Relaxed surfaces of Cs3B11H2Si (C2/m)

Miller indices refer to the conventional cell with roughly a = 25.7 Å, b = 4.4 Å, c = 8.8 Å, beta = 99.8°. A slab's termination, or an adsorbate's site, needn't be the most stable one. Unless it was free, the lattice is the bulk crystal's, which may come from another functional.

A (100) slab (22 B, 6 Cs, 4 H and 2 Si atoms), relaxed in r2SCAN+rVV10:
34
Lattice="4.3766 0 0 0 8.7512 0 0 0 25.938" pbc="T T F"
H 2.188 0.011 8.237
Cs 0 2.225 8.206
H 2.188 4.386 8.187
Cs 0 6.546 8.209
B 2.188 4.385 9.421
B 2.188 0.011 9.464
B 0.865 0.013 10.558
B 3.512 0.013 10.558
B 2.188 1.348 10.57
B 2.188 3.099 10.577
B 0.889 4.385 10.591
B 3.488 4.385 10.591
B 2.188 5.672 10.577
B 2.188 7.425 10.57
B 2.188 4.385 11.78
Si 2.188 0.011 12.097
Cs 0 2.199 12.969
Cs 0 6.574 12.969
Si 2.188 4.386 13.841
B 2.188 0.012 14.158
B 0.889 0.013 15.347
B 3.488 0.013 15.347
B 2.188 1.299 15.361
B 2.188 3.049 15.368
B 0.865 4.385 15.38
B 3.512 4.385 15.38
B 2.188 5.724 15.368
B 2.188 7.477 15.361
B 2.188 0.012 16.517
B 2.188 4.386 16.474
Cs 0 2.172 17.732
H 2.188 4.386 17.701
Cs 0 6.602 17.729
H 2.188 0.012 17.751

A (31-2) slab (88 B, 24 Cs, 16 H and 8 Si atoms), relaxed in r2SCAN+rVV10 with the first 48 atoms held:
136
Lattice="12.3775 0 0 6.1958 13.0228 0 0 0 28.3706" pbc="T T F"
B 10.836 10.686 12.323
B 17.025 10.727 12.313
H 4.647 9.534 12.605
Cs 7.761 9.521 12.628
H 10.837 9.487 12.617
Cs 13.911 9.508 12.591
B 9.918 12.039 12.937
B 11.746 12.023 12.931
B 6.825 3.948 13.031
B 8.653 3.932 13.025
B 12.978 3.947 12.994
B 2.481 3.961 13.001
B 16.089 12.011 12.961
B 17.97 12.024 12.968
H 7.734 6.484 13.345
Cs 10.809 6.451 13.333
H 13.923 6.437 13.357
Cs 4.659 6.463 13.37
B 13.923 5.245 13.649
B 7.734 5.285 13.639
B 12.985 12.311 14.137
B 14.866 12.302 14.149
B 7.734 2.997 14.201
B 6.832 12.327 14.17
B 8.66 12.339 14.158
Si 1.546 2.689 14.276
Cs 4.64 1.843 14.484
Cs 10.829 1.843 14.484
Si 7.734 0.996 14.691
B 1.545 0.689 14.767
B 2.491 4.397 14.831
B 6.815 4.37 14.809
B 8.643 4.381 14.797
B 12.987 4.406 14.818
B 7.741 11.423 15.328
B 13.93 11.464 15.318
H 7.742 10.224 15.622
Cs 10.816 10.245 15.597
H 13.93 10.272 15.61
Cs 17.044 10.258 15.634
B 6.823 12.776 15.942
B 8.651 12.761 15.936
B 3.73 4.685 16.036
B 5.558 4.669 16.03
B 9.882 4.684 15.999
B 11.764 4.698 16.006
B 12.994 12.748 15.966
B 14.875 12.762 15.973
Cs 4.534 0.561 7.682
Cs 10.904 0.578 7.73
H 13.861 9.627 8.25
Si 7.701 1.195 8.431
B 1.534 1.496 8.381
Si 7.735 12.493 8.718
Cs 4.608 9.116 9.025
B 13.91 10.605 8.981
B 13.919 12.36 8.969
B 2.409 2.612 9.06
B 13.02 2.581 9.113
B 6.96 2.915 9.1
H 7.793 9.018 9.113
Cs 10.895 9.095 9.145
B 8.546 2.896 9.193
B 7.778 10.218 9.398
B 6.705 11.333 9.926
B 8.806 11.376 9.939
B 3.695 3.192 9.981
B 5.566 3.211 9.984
Cs 13.897 5.584 10.034
B 14.869 11.391 10.032
B 12.953 11.481 10.034
B 11.741 3.149 10.057
B 9.94 3.167 10.061
Cs 7.758 5.78 10.242
H 4.62 5.696 10.327
H 10.85 5.725 10.314
B 4.624 4.507 10.627
B 10.85 4.534 10.629
B 5.534 11.575 11.11
B 9.971 11.628 11.147
Si 4.635 1.927 11.241
B 10.837 2.242 11.248
B 11.738 11.65 11.174
B 16.087 11.6 11.152
Cs 1.561 1.01 11.591
Cs 7.731 1.105 11.617
Si 10.828 0.276 11.686
B 9.898 3.632 11.811
B 11.741 3.637 11.809
B 3.708 3.657 11.808
B 5.591 3.655 11.809
B 10.84 13.004 11.8
H 4.648 7.222 16.298
H 10.819 7.183 16.306
Cs 7.711 7.277 16.332
Cs 13.947 7.291 16.353
B 4.647 6.04 16.605
B 10.819 6.005 16.616
B 3.658 0.026 17.145
B 11.772 0.051 17.141
B 5.601 0.014 17.161
B 9.905 0.036 17.155
B 4.638 3.73 17.22
Si 10.828 3.436 17.323
Cs 1.548 2.631 17.63
Cs 7.724 2.662 17.611
Si 4.633 1.726 17.726
B 10.835 1.427 17.751
B 3.717 5.141 17.761
B 5.568 5.138 17.759
B 9.848 5.18 17.771
B 11.801 5.185 17.772
B 10.819 12.142 18.247
B 17.04 12.116 18.257
H 17.039 10.934 18.547
H 10.82 10.959 18.52
Cs 7.72 10.662 18.736
Cs 13.955 10.654 18.753
B 9.936 0.435 18.917
B 11.733 0.439 18.92
B 6.73 5.454 18.888
B 8.695 5.495 18.905
B 12.963 5.494 18.899
B 14.922 5.451 18.883
B 3.705 0.388 18.996
B 5.564 0.382 18.991
B 0.753 0.572 19.738
B 8.528 0.571 19.716
B 2.298 0.535 19.778
B 6.981 0.532 19.755
B 7.705 5.681 20.089
B 13.949 5.668 20.089
Cs 10.834 3.494 20.878
Cs 4.638 3.645 20.852
H 7.672 5.933 21.263
H 13.981 5.906 21.266

A (31-2) slab (88 B, 24 Cs, 16 H and 8 Si atoms), relaxed in r2SCAN+rVV10 with the first 48 atoms held:
136
Lattice="12.3775 0 0 6.1958 13.0228 0 0 0 28.3706" pbc="T T F"
B 10.836 10.686 12.323
B 17.025 10.727 12.313
H 4.647 9.534 12.605
Cs 7.761 9.521 12.628
H 10.837 9.487 12.617
Cs 13.911 9.508 12.591
B 9.918 12.039 12.937
B 11.746 12.023 12.931
B 6.825 3.948 13.031
B 8.653 3.932 13.025
B 12.978 3.947 12.994
B 2.481 3.961 13.001
B 16.089 12.011 12.961
B 17.97 12.024 12.968
H 7.734 6.484 13.345
Cs 10.809 6.451 13.333
H 13.923 6.437 13.357
Cs 4.659 6.463 13.37
B 13.923 5.245 13.649
B 7.734 5.285 13.639
B 12.985 12.311 14.137
B 14.866 12.302 14.149
B 7.734 2.997 14.201
B 6.832 12.327 14.17
B 8.66 12.339 14.158
Si 1.546 2.689 14.276
Cs 4.64 1.843 14.484
Cs 10.829 1.843 14.484
Si 7.734 0.996 14.691
B 1.545 0.689 14.767
B 2.491 4.397 14.831
B 6.815 4.37 14.809
B 8.643 4.381 14.797
B 12.987 4.406 14.818
B 7.741 11.423 15.328
B 13.93 11.464 15.318
H 7.742 10.224 15.622
Cs 10.816 10.245 15.597
H 13.93 10.272 15.61
Cs 17.044 10.258 15.634
B 6.823 12.776 15.942
B 8.651 12.761 15.936
B 3.73 4.685 16.036
B 5.558 4.669 16.03
B 9.882 4.684 15.999
B 11.764 4.698 16.006
B 12.994 12.748 15.966
B 14.875 12.762 15.973
Cs 4.535 0.561 7.675
Cs 10.901 0.573 7.725
H 13.861 9.612 8.265
Si 7.701 1.191 8.427
B 1.533 1.498 8.378
Si 7.736 12.499 8.723
Cs 4.608 9.113 9.03
B 13.911 10.596 8.987
B 13.919 12.355 8.968
B 2.412 2.609 9.06
B 13.016 2.577 9.111
B 6.958 2.909 9.096
H 7.792 9.022 9.114
Cs 10.896 9.094 9.147
B 8.547 2.888 9.19
B 7.778 10.222 9.396
B 6.703 11.335 9.924
B 8.808 11.378 9.938
B 3.695 3.191 9.982
B 5.566 3.211 9.983
Cs 13.897 5.586 10.04
B 14.87 11.389 10.031
B 12.953 11.482 10.033
B 11.74 3.148 10.057
B 9.939 3.166 10.061
Cs 7.758 5.775 10.241
H 4.619 5.695 10.325
H 10.85 5.724 10.312
B 4.624 4.506 10.626
B 10.849 4.533 10.628
B 5.533 11.576 11.11
B 9.971 11.629 11.147
Si 4.636 1.927 11.241
B 10.837 2.242 11.248
B 11.738 11.65 11.174
B 16.087 11.6 11.152
Cs 1.561 1.011 11.593
Cs 7.731 1.105 11.615
Si 10.827 0.276 11.686
B 9.898 3.632 11.811
B 11.741 3.637 11.809
B 3.708 3.657 11.809
B 5.591 3.656 11.809
B 10.84 13.004 11.8
H 4.648 7.222 16.293
H 10.818 7.183 16.305
Cs 7.71 7.269 16.335
Cs 13.948 7.284 16.352
B 4.648 6.04 16.606
B 10.818 6.005 16.62
B 3.657 0.028 17.145
B 11.773 0.054 17.14
B 5.6 0.015 17.159
B 9.907 0.04 17.154
B 4.639 3.736 17.226
Si 10.827 3.444 17.332
Cs 1.549 2.639 17.63
Cs 7.723 2.67 17.612
Si 4.634 1.73 17.731
B 10.834 1.43 17.752
B 3.711 5.147 17.76
B 5.573 5.144 17.76
B 9.837 5.185 17.77
B 11.813 5.189 17.768
B 10.82 12.139 18.249
B 17.039 12.117 18.264
H 10.821 10.956 18.52
H 17.039 10.935 18.553
Cs 7.722 10.635 18.745
Cs 13.952 10.629 18.763
B 9.936 0.435 18.918
B 11.733 0.438 18.919
B 6.754 5.452 18.879
B 8.669 5.492 18.895
B 12.984 5.493 18.889
B 14.904 5.453 18.875
B 3.703 0.379 18.993
B 5.565 0.374 18.988
B 6.98 0.511 19.746
B 0.751 0.553 19.73
B 8.528 0.552 19.708
B 2.298 0.513 19.769
B 13.95 5.646 20.101
B 7.705 5.65 20.107
Cs 10.828 3.655 20.884
Cs 4.641 3.771 20.854
H 7.672 5.86 21.291
H 13.98 5.851 21.286

A (112) slab (88 B, 24 Cs, 16 H and 8 Si atoms), relaxed in r2SCAN+rVV10 with the first 48 atoms held:
136
Lattice="12.3775 0 0 0.0084 13.0191 0 0 0 28.3693" pbc="T T F"
B 10.828 0.835 12.308
B 4.639 0.876 12.318
Cs 1.564 2.045 12.624
H 10.828 2.027 12.6
H 4.639 2.075 12.61
Cs 7.714 2.051 12.585
B 3.729 12.543 12.933
B 5.557 12.558 12.928
B 0.607 7.612 12.997
B 2.488 7.598 13.003
B 6.832 7.611 13.034
B 8.66 7.627 13.028
B 9.901 12.571 12.958
B 11.782 12.557 12.965
Cs 10.816 5.105 13.338
H 1.552 5.123 13.362
Cs 4.666 5.099 13.377
H 7.742 5.075 13.351
B 7.741 6.274 13.644
B 1.552 6.315 13.653
B 6.796 12.272 14.134
B 8.677 12.281 14.147
B 7.741 8.564 14.202
B 2.471 12.244 14.155
B 0.643 12.256 14.167
Si 1.552 8.871 14.277
Cs 4.647 9.718 14.484
Cs 10.836 9.718 14.484
Si 7.741 10.564 14.691
B 0.616 7.155 14.821
B 2.498 7.164 14.834
B 6.823 7.191 14.813
B 8.651 7.18 14.801
B 1.552 10.872 14.766
B 1.544 0.142 15.324
B 7.733 0.102 15.314
H 1.544 1.342 15.617
Cs 4.619 1.317 15.591
H 7.733 1.294 15.606
Cs 10.847 1.311 15.63
B 0.633 11.809 15.94
B 2.461 11.825 15.934
B 3.737 6.877 16.04
B 5.565 6.893 16.034
B 9.89 6.878 16.003
B 11.77 6.865 16.01
B 6.806 11.837 15.964
B 8.686 11.824 15.971
Cs 4.541 10.992 7.679
Cs 10.911 10.98 7.723
H 7.663 1.939 8.251
B 1.54 10.054 8.379
Si 7.709 10.364 8.427
Si 1.546 12.08 8.715
B 7.714 0.96 8.979
Cs 10.795 2.45 9.025
B 7.731 12.222 8.966
H 1.595 2.537 9.108
Cs 4.693 2.462 9.141
B 6.966 8.647 9.099
B 2.417 8.943 9.062
B 0.646 8.975 9.114
B 8.554 8.667 9.193
B 1.581 1.337 9.392
B 0.506 0.224 9.92
B 2.61 0.181 9.934
B 6.756 0.079 10.031
B 8.672 0.173 10.029
Cs 1.528 5.942 10.047
B 5.573 8.346 9.986
B 3.701 8.362 9.985
B 9.947 8.39 10.063
B 11.748 8.404 10.059
Cs 7.764 5.804 10.245
H 10.851 5.83 10.318
H 4.632 5.861 10.332
B 4.633 7.05 10.63
B 10.855 7.021 10.632
B 3.782 12.951 11.143
B 9.898 12.98 11.149
B 11.723 13.004 11.107
B 10.845 9.314 11.249
Si 4.642 9.63 11.241
B 5.549 12.93 11.17
Cs 1.568 10.548 11.591
Cs 7.738 10.454 11.615
Si 10.835 11.281 11.684
B 3.715 7.9 11.81
B 5.598 7.903 11.811
B 9.905 7.926 11.813
B 11.748 7.919 11.811
B 4.651 11.576 11.798
H 4.657 4.341 16.304
Cs 7.716 4.284 16.34
H 10.824 4.38 16.312
Cs 1.578 4.272 16.355
B 4.657 5.523 16.61
B 10.823 5.558 16.621
B 3.665 11.538 17.143
B 11.779 11.513 17.139
B 4.648 7.834 17.223
B 9.912 11.528 17.153
B 5.608 11.551 17.159
Si 10.833 8.129 17.325
Cs 1.555 8.934 17.63
Cs 7.73 8.903 17.614
Si 4.64 9.838 17.726
B 3.726 6.425 17.764
B 5.576 6.426 17.765
B 9.854 6.384 17.778
B 11.806 6.381 17.774
B 10.841 10.139 17.75
B 4.629 12.446 18.244
B 10.851 12.472 18.254
H 4.621 0.61 18.516
H 10.843 0.636 18.543
Cs 1.521 0.901 18.734
Cs 7.758 0.92 18.749
B 0.584 6.07 18.906
B 2.561 6.113 18.89
B 6.744 6.111 18.892
B 8.695 6.071 18.907
B 9.942 11.132 18.916
B 11.741 11.127 18.918
B 3.711 11.177 18.994
B 5.57 11.185 18.989
B 0.759 10.993 19.738
B 8.534 10.998 19.715
B 2.304 11.03 19.778
B 6.987 11.036 19.753
B 1.579 5.889 20.087
B 7.713 5.886 20.099
Cs 4.661 7.924 20.854
Cs 10.818 8.089 20.88
H 1.61 5.633 21.259
H 7.685 5.634 21.274

A (112) slab (88 B, 24 Cs, 16 H and 8 Si atoms), relaxed in r2SCAN+rVV10 with the first 48 atoms held:
136
Lattice="12.3775 0 0 0.0084 13.0191 0 0 0 28.3693" pbc="T T F"
B 10.828 0.835 12.308
B 4.639 0.876 12.318
Cs 1.564 2.045 12.624
H 10.828 2.027 12.6
H 4.639 2.075 12.61
Cs 7.714 2.051 12.585
B 3.729 12.543 12.933
B 5.557 12.558 12.928
B 0.607 7.612 12.997
B 2.488 7.598 13.003
B 6.832 7.611 13.034
B 8.66 7.627 13.028
B 9.901 12.571 12.958
B 11.782 12.557 12.965
Cs 10.816 5.105 13.338
H 1.552 5.123 13.362
Cs 4.666 5.099 13.377
H 7.742 5.075 13.351
B 7.741 6.274 13.644
B 1.552 6.315 13.653
B 6.796 12.272 14.134
B 8.677 12.281 14.147
B 7.741 8.564 14.202
B 2.471 12.244 14.155
B 0.643 12.256 14.167
Si 1.552 8.871 14.277
Cs 4.647 9.718 14.484
Cs 10.836 9.718 14.484
Si 7.741 10.564 14.691
B 0.616 7.155 14.821
B 2.498 7.164 14.834
B 6.823 7.191 14.813
B 8.651 7.18 14.801
B 1.552 10.872 14.766
B 1.544 0.142 15.324
B 7.733 0.102 15.314
H 1.544 1.342 15.617
Cs 4.619 1.317 15.591
H 7.733 1.294 15.606
Cs 10.847 1.311 15.63
B 0.633 11.809 15.94
B 2.461 11.825 15.934
B 3.737 6.877 16.04
B 5.565 6.893 16.034
B 9.89 6.878 16.003
B 11.77 6.865 16.01
B 6.806 11.837 15.964
B 8.686 11.824 15.971
Cs 4.542 10.996 7.676
Cs 10.908 10.985 7.725
H 7.662 1.958 8.271
B 1.54 10.054 8.376
Si 7.708 10.368 8.424
Si 1.546 12.075 8.722
B 7.714 0.971 8.989
Cs 10.795 2.453 9.031
B 7.729 12.229 8.965
H 1.595 2.537 9.107
Cs 4.693 2.465 9.147
B 6.964 8.654 9.096
B 2.42 8.947 9.061
B 0.643 8.979 9.112
B 8.555 8.676 9.189
B 1.581 1.336 9.39
B 0.508 0.222 9.922
B 2.609 0.18 9.935
B 6.753 0.078 10.028
B 8.675 0.175 10.026
B 5.573 8.346 9.984
B 3.7 8.363 9.986
Cs 1.527 5.941 10.052
B 9.945 8.391 10.062
B 11.748 8.406 10.06
Cs 7.765 5.811 10.242
H 10.851 5.832 10.315
H 4.631 5.862 10.33
B 10.854 7.023 10.63
B 4.633 7.051 10.629
B 3.781 12.95 11.144
B 9.9 12.98 11.148
B 11.723 13.003 11.108
B 10.845 9.315 11.249
Si 4.642 9.63 11.241
B 5.548 12.93 11.17
Cs 1.568 10.546 11.593
Cs 7.738 10.455 11.614
Si 10.835 11.281 11.685
B 3.715 7.9 11.811
B 5.598 7.903 11.812
B 9.906 7.926 11.813
B 11.748 7.919 11.811
B 4.65 11.576 11.798
H 4.657 4.34 16.3
Cs 7.716 4.292 16.343
H 10.825 4.38 16.311
Cs 1.579 4.281 16.358
B 4.656 5.523 16.611
B 10.824 5.558 16.625
B 3.664 11.535 17.143
B 11.78 11.51 17.139
B 4.647 7.828 17.228
B 5.607 11.548 17.158
B 9.913 11.524 17.152
Si 10.833 8.12 17.334
Cs 1.556 8.926 17.629
Cs 7.73 8.895 17.613
Si 4.641 9.834 17.732
B 3.719 6.418 17.764
B 5.581 6.42 17.765
B 9.843 6.378 17.774
B 11.82 6.376 17.771
B 10.841 10.134 17.752
B 4.63 12.448 18.247
B 10.85 12.47 18.262
H 4.622 0.612 18.516
H 10.841 0.634 18.549
Cs 1.524 0.926 18.741
Cs 7.754 0.943 18.758
B 0.613 6.076 18.894
B 2.537 6.117 18.882
B 6.763 6.114 18.884
B 8.674 6.075 18.898
B 9.943 11.13 18.916
B 11.74 11.127 18.918
B 3.71 11.185 18.992
B 5.572 11.191 18.987
B 0.758 11.011 19.729
B 8.535 11.015 19.707
B 6.987 11.056 19.745
B 2.305 11.051 19.769
B 1.579 5.929 20.106
B 7.712 5.922 20.114
Cs 4.652 7.796 20.858
Cs 10.828 7.908 20.886
H 1.604 5.73 21.292
H 7.685 5.726 21.301

A (001) slab (88 B, 24 Cs, 16 H and 8 Si atoms), relaxed in r2SCAN+rVV10:
136
Lattice="8.7532 0 0 2.1883 12.8339 0 0 0 33.6288" pbc="T T F"
Cs 2.188 0.435 7.766
Cs 8.753 9.636 8.069
Cs 4.377 8.941 8.813
B 4.381 3.197 9.019
B 8.748 3.195 9.02
H 8.761 5.798 9.548
B 2.274 11.221 9.484
B 6.479 11.22 9.484
H 4.368 5.798 9.564
B 4.376 4.618 9.783
B 8.753 4.619 9.775
B 1.333 3.372 10.007
B 3.044 3.372 10.008
B 5.71 3.383 10.009
B 7.42 3.383 10.009
B 4.393 2.099 10.221
B 8.737 2.099 10.222
Si 4.426 0.11 10.445
Si 8.704 0.11 10.446
B 7.89 11.451 10.833
B 9.617 11.451 10.833
B 3.513 11.523 10.885
B 5.24 11.523 10.884
B 2.209 10.408 10.998
B 6.544 10.409 10.999
B 4.374 3.579 11.172
B 8.756 3.582 11.169
H 2.256 9.203 11.232
H 6.497 9.203 11.233
Cs 2.179 6.203 11.634
Cs 6.574 6.202 11.631
B 2.189 11.752 12.131
B 6.564 11.752 12.13
Cs 2.189 1.351 12.53
Cs 6.564 1.352 12.543
B 4.374 3.915 12.914
B 8.756 3.915 12.913
Cs 4.377 9.609 13.398
Cs 8.753 9.597 13.361
H 4.377 6.465 13.763
H 8.753 6.464 13.768
B 2.179 12.07 13.866
B 6.574 12.071 13.866
B 4.377 5.263 13.995
B 8.753 5.262 13.996
B 1.324 4.182 14.196
B 3.053 4.183 14.196
B 5.7 4.182 14.193
B 7.429 4.181 14.193
Si 4.375 2.666 14.502
Si 8.754 2.665 14.501
B 4.376 0.65 14.906
B 8.753 0.65 14.906
B 3.486 12.318 15.132
B 5.267 12.318 15.132
B 7.865 12.321 15.139
B 9.641 12.321 15.139
B 2.186 11.172 15.34
B 6.567 11.172 15.34
B 4.377 4.424 15.507
B 8.752 4.422 15.507
H 2.184 9.961 15.57
H 6.569 9.961 15.569
Cs 2.188 6.905 15.959
Cs 6.565 6.904 15.959
B 2.188 12.546 16.395
B 6.565 12.546 16.395
Cs 2.188 2.226 16.815
Cs 6.565 2.228 16.814
B 4.377 4.741 17.234
B 8.753 4.741 17.234
Cs 4.376 10.383 17.67
Cs 8.754 10.382 17.67
B 4.376 0.029 18.122
B 8.754 0.031 18.121
H 4.372 7.326 18.06
H 8.758 7.326 18.058
B 4.374 6.115 18.289
B 8.756 6.115 18.289
B 1.3 4.966 18.49
B 3.076 4.966 18.49
B 5.675 4.969 18.497
B 7.455 4.969 18.497
B 4.377 3.803 18.723
B 8.753 3.803 18.723
Si 4.378 1.787 19.127
Si 8.752 1.788 19.128
B 1.324 0.272 19.436
B 3.053 0.271 19.436
B 5.701 0.27 19.433
B 7.429 0.271 19.433
B 2.188 12.025 19.633
B 6.565 12.024 19.634
B 4.368 5.216 19.763
B 8.762 5.217 19.763
H 2.189 10.823 19.861
H 6.565 10.822 19.866
Cs 6.565 7.678 20.23
Cs 2.188 7.69 20.268
B 4.38 0.538 20.715
B 8.75 0.538 20.716
Cs 2.189 3.101 21.086
Cs 6.565 3.102 21.099
B 4.377 5.535 21.499
B 8.752 5.535 21.498
Cs 4.367 11.085 21.998
Cs 8.763 11.084 21.995
H 4.444 8.084 22.395
H 8.685 8.084 22.396
B 4.38 0.874 22.457
B 8.75 0.871 22.46
B 4.398 6.878 22.63
B 8.732 6.879 22.63
B 5.702 5.764 22.744
B 7.428 5.764 22.744
B 1.325 5.836 22.796
B 3.052 5.836 22.796
Si 4.328 4.343 23.184
Si 8.802 4.343 23.182
B 4.361 2.354 23.408
B 8.769 2.354 23.407
B 1.334 1.07 23.62
B 3.043 1.07 23.619
B 5.709 1.081 23.621
B 7.421 1.081 23.622
B 6.565 12.669 23.845
B 2.188 12.668 23.853
B 4.462 6.067 24.145
B 8.667 6.066 24.145
H 2.181 11.489 24.08
H 6.574 11.489 24.065
B 4.372 1.256 24.61
B 8.758 1.258 24.609
Cs 6.565 8.346 24.815
Cs 2.188 7.651 25.56
Cs 6.565 4.018 25.863

A (31-1) slab (88 B, 24 Cs, 16 H and 8 Si atoms), relaxed in r2SCAN+rVV10 with the first 50 atoms held:
136
Lattice="9.7846 0 0 4.9012 13.5632 0 0 0 30.8823" pbc="T T F"
H 7.826 7.637 12.852
B 14.093 13.51 12.901
B 3.321 5.148 12.986
B 2.763 0.037 13.08
B 3.913 1.366 13.182
B 6.676 5.202 13.178
B 7.826 6.486 13.298
Cs 11.725 11.247 13.545
Cs 10.762 2.827 13.665
Cs 4.915 7.97 13.786
B 8.814 12.731 14.033
B 7.826 4.288 14.149
B 5.063 0.452 14.153
B 8.418 0.506 14.344
B 8.976 5.617 14.251
B 2.547 5.707 14.429
H 8.814 11.58 14.479
B 3.332 0.677 14.695
H 11.74 8.298 14.695
B 7.245 5.816 14.803
B 6.63 0.728 14.886
Si 7.826 2.368 14.893
B 10.544 5.908 14.979
B 11.74 7.154 15.138
Cs 5.903 11.966 15.392
Cs 4.891 3.534 15.49
Cs 8.779 8.665 15.589
B 12.727 13.477 15.843
B 9.022 1.16 16.002
Si 1.955 4.7 16.088
B 3.151 6.34 16.095
B 2.536 1.251 16.178
B 6.449 6.391 16.286
H 12.727 12.333 16.286
H 5.868 9.05 16.502
B 7.234 1.36 16.552
B 11.148 6.562 16.637
B 0.805 1.45 16.73
B 1.955 2.779 16.832
B 4.718 6.615 16.828
B 5.868 7.899 16.948
Cs 9.767 12.661 17.195
Cs 8.804 4.241 17.316
Cs 12.742 9.384 17.436
B 1.955 0.582 17.683
B 3.105 1.866 17.803
B 5.868 5.702 17.799
B 7.018 7.031 17.901
B 6.46 1.919 17.995
H 6.857 12.994 18.129
H 6.592 10.379 7.269
Cs 9.042 0.707 7.755
Cs 2.993 5.098 7.916
B 6.776 11.109 8.213
Si 5.92 1.967 8.74
B 7.999 11.789 8.992
B 7.066 3.488 9.1
B 10.273 3.611 9.119
H 9.821 6.259 9.241
B 11.155 12.121 9.194
Cs 3.896 9.973 9.39
B 6.312 11.948 9.428
B 5.8 0.078 9.493
Cs 2.807 1.391 9.545
B 5.46 3.663 9.525
B 9.503 12.174 9.545
B 8.63 3.827 9.587
B 9.789 5.133 9.701
Cs 6.889 6.589 9.976
B 10.71 11.269 10.504
B 9.781 2.87 10.565
B 10.938 4.22 10.644
B 11.923 12.643 10.609
B 5.547 12.656 10.717
B 4.519 4.309 10.776
H 10.762 10.143 10.924
H 3.908 6.894 11.033
B 10.232 12.851 11.056
Si 9.79 0.95 11.218
B 9.217 4.423 11.189
B 2.72 4.49 11.326
B 13.477 12.893 11.269
B 3.914 5.75 11.485
Cs 6.857 2.104 11.904
Cs 10.751 7.282 11.901
Cs 7.822 10.469 11.86
B 4.897 12.056 12.181
Si 3.898 3.27 12.409
B 5.11 4.927 12.439
B 6.088 13.319 12.374
B 9.383 13.421 12.536
H 4.882 10.906 12.606
B 8.405 4.986 12.654
B 10.36 7.098 18.073
B 1.378 2.08 18.326
H 9.798 9.695 18.332
B 5.296 7.206 18.441
B 4.672 2.145 18.541
Si 5.886 3.8 18.569
B 8.58 7.307 18.624
B 9.789 8.557 18.767
Cs 2.927 4.951 19.076
Cs 6.905 10.188 19.144
Cs 13.687 13.319 19.091
B 5.867 1.321 19.494
B 7.063 2.579 19.65
B 10.971 7.739 19.731
B 10.35 2.639 19.791
Si 9.78 6.098 19.757
H 5.874 0.187 19.948
B 4.475 7.769 19.925
H 3.958 10.473 20.019
B 5.267 2.765 20.203
B 9.16 7.973 20.247
B 8.631 2.835 20.333
B 9.786 4.188 20.422
B 12.532 8.002 20.387
B 3.972 9.355 20.445
Cs 2.936 0.441 21.013
B 9.787 1.913 21.27
B 10.942 3.227 21.396
B 5.181 8.435 21.405
B 4.327 3.402 21.46
Cs 6.98 5.619 21.477
B 3.968 6.981 21.467
B 8.508 8.663 21.582
H 9.763 0.786 21.723
B 3.546 8.516 21.759
B 9.301 3.426 21.856
B 2.72 3.566 21.882
B 6.606 8.836 22.109
Si 3.85 5.098 22.237
B 7.904 9.288 22.856
Cs 6.795 1.74 22.981
Cs 10.565 6.431 23.243
H 8.15 9.861 23.879
